Relaxed structures from a DFT study of these cases:
- the reaction Mg(HCOO)* + Cl* + HCOOH(g) → Mg(HCOO)2* + HCl(g) at a top Mg atom (originally bonded to 5 Cl) on MgCl2(10-14)
- the reaction Mg(HCOO)2* → Mg vacancy + Mg(HCOO)2(g) at a top Mg atom (originally bonded to 5 Cl) on MgCl2(10-14)
- the reaction Mg* + 2 Cl* → Mg vacancy + MgCl2(g) at a top Mg atom (originally bonded to 5 Cl) on MgCl2(10-14)
- the reaction Mg* + 2 Cl* + 2 HCOOH(g) → Mg vacancy + Mg(HCOO)2(g) + 2 HCl(g) at a top Mg atom (originally bonded to 5 Cl) on MgCl2(10-14)
- the etch reaction MgCl2(s) + 2 HCOOH(g) → Mg(HCOO)2(g) + 2 HCl(g) of bulk MgCl2 (R-3m)
- a top Mg atom (originally bonded to 5 Cl) carrying 1 HCOO (the surface has 1 Cl fewer) on MgCl2(10-14)
- a top Mg atom (originally bonded to 5 Cl) carrying 2 HCOO (the surface has 2 Cl fewer) on MgCl2(10-14)

They can include metastable forms and reference structures, such as a clean host or a free molecule. Learned potentials proposed many of the starting structures, and made any amorphous part.

A slab (2 C, 46 Cl, 2 H, 24 Mg and 4 O atoms), relaxed in r2SCAN+rVV10 with the first 18 atoms held:
78
Lattice="13.0282 0 0 -5.1109 11.9838 0 0 0 27.5" pbc="T T F"
Cl 9.892 1.832 6.002
Cl 6.869 3.83 6.003
Cl 3.846 5.826 6.003
Cl 0.823 7.823 6.002
Cl -2.2 9.82 6
Cl 7.805 11.818 6
Cl 5.068 1.102 6.438
Cl 2.045 3.099 6.439
Cl -0.978 5.096 6.438
Cl 9.027 7.093 6.437
Cl 6.004 9.091 6.437
Cl 2.981 11.088 6.437
Mg 7.574 1.609 6.532
Mg 4.551 3.606 6.533
Mg 1.528 5.603 6.533
Mg -1.496 7.6 6.531
Mg 8.51 9.597 6.531
Mg 5.486 11.595 6.531
Mg 4.955 0.923 8.915
Mg 1.916 2.914 8.941
Mg -1.102 4.918 8.94
Cl 6.468 6.532 8.928
Mg 8.926 6.937 8.908
Mg 5.91 8.951 8.91
Mg 2.883 10.93 8.914
Cl 2.496 0.496 9.003
Cl 7.432 1.389 8.953
Cl -0.531 2.492 9.035
Cl 4.384 3.372 8.959
Cl 9.485 4.511 8.972
Cl 1.368 5.364 8.969
Cl -1.632 7.376 8.956
Cl 3.46 8.511 8.951
Cl 8.379 9.399 8.954
Cl 0.435 10.486 8.955
Cl 5.355 11.396 8.96
Cl 6.899 3.989 11.291
Cl 4.927 0.82 11.418
Cl 3.941 5.965 11.402
Mg 6.404 6.437 11.43
Cl 8.845 6.865 11.41
Cl 0.952 7.928 11.422
Cl 5.848 8.849 11.423
Cl -2.059 9.89 11.438
Cl 2.831 10.825 11.429
Mg 2.469 0.378 11.521
Cl 9.936 1.992 11.512
Cl 1.852 2.813 11.49
Mg 9.354 4.425 11.503
Cl -1.21 4.84 11.486
Mg 3.408 8.414 11.46
Mg 0.389 10.385 11.468
Mg -0.617 2.389 11.567
Cl 7.94 11.917 11.66
O 8.892 4.396 13.519
O -0.9 2.265 13.555
Mg 6.84 3.748 13.678
Mg 3.85 5.716 13.819
Mg 0.856 7.716 13.839
Mg 10.008 1.706 13.939
Cl 6.314 6.243 13.924
Mg -2.144 9.679 13.866
Cl 2.587 0.139 13.964
Cl 3.33 8.213 13.954
Cl 0.349 10.17 13.967
Mg 7.921 11.644 14.149
Cl 7.622 1.618 14.335
Cl 4.533 3.485 14.271
Cl 1.534 5.487 14.388
Cl -1.461 7.429 14.37
Cl 5.545 11.489 14.458
C -0.209 2.348 14.645
C 9.62 4.416 14.586
Cl 8.614 9.411 14.556
H 0.016 3.35 15.026
O 10.184 3.415 15.039
H 9.714 5.377 15.107
O 0.179 1.349 15.257

A slab (2 C, 46 Cl, 2 H, 24 Mg and 4 O atoms), relaxed in r2SCAN+rVV10 with the first 18 atoms held:
78
Lattice="13.0282 0 0 -5.1109 11.9838 0 0 0 27.5" pbc="T T F"
Cl 9.892 1.832 6.002
Cl 6.869 3.83 6.003
Cl 3.846 5.826 6.003
Cl 0.823 7.823 6.002
Cl -2.2 9.82 6
Cl 7.805 11.818 6
Cl 5.068 1.102 6.438
Cl 2.045 3.099 6.439
Cl -0.978 5.096 6.438
Cl 9.027 7.093 6.437
Cl 6.004 9.091 6.437
Cl 2.981 11.088 6.437
Mg 7.574 1.609 6.532
Mg 4.551 3.606 6.533
Mg 1.528 5.603 6.533
Mg -1.496 7.6 6.531
Mg 8.51 9.597 6.531
Mg 5.486 11.595 6.531
Mg 4.967 0.937 8.914
Mg 1.931 2.921 8.914
Mg -1.106 4.926 8.947
Mg 8.914 6.922 8.921
Mg 5.901 8.937 8.914
Cl 8.369 9.385 8.949
Cl 0.433 10.496 8.947
Mg 2.881 10.935 8.914
Cl 2.515 0.5 8.957
Cl 7.441 1.398 8.961
Cl -0.537 2.506 9.015
Cl 4.408 3.383 8.955
Cl 9.488 4.502 9.047
Cl 1.367 5.371 8.962
Cl 6.464 6.513 8.962
Cl -1.64 7.374 8.959
Cl 3.448 8.517 8.951
Cl 5.347 11.395 8.959
Cl 4.915 0.817 11.423
Cl 1.903 2.821 11.412
Cl 3.926 5.978 11.381
Cl 8.837 6.896 11.429
Cl 0.915 7.939 11.41
Cl 5.827 8.855 11.425
Cl -2.092 9.922 11.411
Cl 2.811 10.831 11.434
Cl 7.914 11.908 11.446
Mg 2.463 0.399 11.471
Mg -0.547 2.402 11.526
Cl 6.949 3.984 11.47
Cl -1.169 4.833 11.513
Mg 6.394 6.427 11.478
Mg 3.385 8.412 11.463
Mg 0.367 10.384 11.453
Mg 9.379 4.471 11.615
Cl 9.991 2.018 11.7
O 8.958 4.542 13.624
Mg 3.785 5.669 13.79
Mg 0.806 7.694 13.828
Mg -2.226 9.691 13.826
Mg 6.898 3.912 13.934
Cl 3.259 8.219 13.942
Mg 7.83 11.678 13.877
Cl 2.422 0.172 13.959
Cl -0.399 2.154 13.967
Cl 6.216 6.333 13.97
Cl 0.27 10.193 13.954
Mg 10.067 1.785 14.122
Cl 4.516 3.431 14.062
Cl 1.48 5.47 14.369
Cl -1.524 7.46 14.353
Cl 8.495 9.44 14.379
O 8.068 1.948 14.504
Cl 5.537 11.524 14.6
C 9.664 4.537 14.703
O 10.265 3.54 15.117
H 9.697 5.467 15.282
C 7.727 2.312 15.685
O 7.15 3.393 15.891
H 7.964 1.648 16.529

A slab (2 C, 46 Cl, 2 H, 24 Mg and 4 O atoms), relaxed in r2SCAN+rVV10 with the first 18 atoms held:
78
Lattice="13.0282 0 0 -5.1109 11.9838 0 0 0 27.5" pbc="T T F"
Cl 9.892 1.832 6.002
Cl 6.869 3.83 6.003
Cl 3.846 5.826 6.003
Cl 0.823 7.823 6.002
Cl -2.2 9.82 6
Cl 7.805 11.818 6
Cl 5.068 1.102 6.438
Cl 2.045 3.099 6.439
Cl -0.978 5.096 6.438
Cl 9.027 7.093 6.437
Cl 6.004 9.091 6.437
Cl 2.981 11.088 6.437
Mg 7.574 1.609 6.532
Mg 4.551 3.606 6.533
Mg 1.528 5.603 6.533
Mg -1.496 7.6 6.531
Mg 8.51 9.597 6.531
Mg 5.486 11.595 6.531
Mg 4.955 0.923 8.914
Mg 1.918 2.928 8.947
Mg -1.091 4.924 8.921
Mg 8.924 6.939 8.915
Cl -1.636 7.387 8.95
Cl 3.456 8.498 8.946
Mg 5.904 8.937 8.913
Mg 2.88 10.923 8.913
Cl 2.486 0.509 9.015
Cl 7.432 1.385 8.954
Cl -0.517 2.505 9.047
Cl 4.391 3.374 8.962
Cl 9.487 4.515 8.962
Cl 1.383 5.377 8.96
Cl 6.471 6.519 8.951
Cl 8.371 9.397 8.959
Cl 0.427 10.486 8.957
Cl 5.353 11.384 8.96
Cl 4.927 0.823 11.412
Cl 6.949 3.98 11.381
Cl -1.168 4.899 11.429
Cl 3.938 5.942 11.41
Cl 8.85 6.857 11.425
Cl 0.931 7.924 11.41
Cl 5.834 8.833 11.433
Cl -2.091 9.91 11.445
Cl 2.827 10.803 11.422
Mg 2.476 0.404 11.525
Cl 9.973 1.986 11.47
Cl 1.854 2.835 11.513
Mg 9.417 4.429 11.478
Mg 6.408 6.414 11.463
Mg 3.39 8.387 11.453
Mg 0.376 10.385 11.471
Mg -0.625 2.474 11.615
Cl 13.014 0.02 11.7
O -1.046 2.545 13.623
Mg 6.809 3.671 13.79
Mg 3.829 5.696 13.828
Mg 0.797 7.694 13.825
Mg 9.921 1.912 13.934
Cl 6.282 6.221 13.942
Mg -2.175 9.68 13.877
Cl 2.623 0.157 13.966
Cl 9.239 4.334 13.97
Cl 3.293 8.195 13.954
Cl 0.334 10.159 13.958
Cl 7.539 1.432 14.061
Mg 7.981 11.773 14.121
Cl 4.503 3.472 14.369
Cl 1.499 5.462 14.352
Cl -1.51 7.442 14.378
O 5.981 11.937 14.504
Cl 8.56 9.528 14.601
C -0.341 2.54 14.704
O 0.26 1.544 15.118
H -0.309 3.47 15.283
C 10.752 0.317 15.686
O 10.174 1.397 15.893
H 5.882 11.637 16.529

A slab (2 C, 46 Cl, 2 H, 24 Mg and 4 O atoms), relaxed in r2SCAN+rVV10 with the first 18 atoms held:
78
Lattice="13.0282 0 0 -5.1109 11.9838 0 0 0 27.5" pbc="T T F"
Cl 9.892 1.832 6.002
Cl 6.869 3.83 6.003
Cl 3.846 5.826 6.003
Cl 0.823 7.823 6.002
Cl -2.2 9.82 6
Cl 7.805 11.818 6
Cl 5.068 1.102 6.438
Cl 2.045 3.099 6.439
Cl -0.978 5.096 6.438
Cl 9.027 7.093 6.437
Cl 6.004 9.091 6.437
Cl 2.981 11.088 6.437
Mg 7.574 1.609 6.532
Mg 4.551 3.606 6.533
Mg 1.528 5.603 6.533
Mg -1.496 7.6 6.531
Mg 8.51 9.597 6.531
Mg 5.486 11.595 6.531
Cl 2.543 0.521 8.919
Mg 4.986 0.96 8.908
Mg 1.923 2.935 8.916
Mg 8.909 6.898 8.928
Cl 3.434 8.518 8.947
Mg 5.897 8.932 8.908
Cl 8.367 9.367 8.947
Mg 2.884 10.943 8.912
Cl 7.455 1.406 8.962
Cl -0.535 2.504 9.019
Cl 4.407 3.402 8.952
Mg -1.107 4.907 8.956
Cl 1.364 5.38 8.963
Cl 6.447 6.513 8.961
Cl -1.646 7.357 8.964
Cl 0.441 10.513 8.964
Cl 5.344 11.389 8.958
Cl 9.489 4.476 9.077
Cl -5.055 11.914 11.265
Mg 2.5 0.431 11.412
Cl 4.93 0.857 11.414
Cl 1.897 2.835 11.422
Cl 3.895 5.969 11.411
Cl 8.832 6.874 11.424
Cl 0.885 7.965 11.416
Mg 3.352 8.392 11.441
Cl 5.799 8.856 11.424
Cl -2.09 9.952 11.412
Cl 6.902 4.003 11.458
Cl -1.153 4.77 11.537
Mg 6.39 6.433 11.477
Mg 0.364 10.422 11.472
Cl 2.823 10.83 11.45
Mg -0.562 2.348 11.572
Mg 9.392 4.415 11.66
Cl 9.988 1.934 11.776
O -0.414 1.86 13.592
Mg 7.861 11.753 13.635
Mg 3.736 5.763 13.832
Mg 0.716 7.747 13.835
Mg -2.236 9.744 13.836
Cl 2.388 0.268 13.898
Mg 6.782 3.873 13.9
Cl 3.202 8.247 13.947
O 5.938 11.496 13.938
Cl 9.098 4.54 14.046
Cl 6.168 6.381 13.953
Cl 0.247 10.246 13.956
Mg 9.55 1.075 14.124
Cl 7.263 1.585 14.326
Cl 4.451 3.598 14.446
Cl 1.405 5.513 14.352
Cl -1.582 7.519 14.385
Cl 8.476 9.554 14.379
C -1.002 2.501 14.548
C 5.237 10.819 14.782
H -0.496 3.408 14.91
O 10.956 2.158 15.061
H 5.614 9.841 15.107
O 4.173 11.287 15.201

A molecule (2 C, 2 H, 1 Mg and 4 O atoms), relaxed in r2SCAN+rVV10:
9
pbc="F F F"
Mg 0 0.001 0.002
O -1.606 -0.954 0.733
C -0.844 -1.958 0.849
O 0.374 -1.904 0.507
H -1.247 -2.895 1.254
O 0.343 1.104 -1.638
C 0.844 1.957 -0.849
O 0.889 1.755 0.399
H 1.248 2.894 -1.256
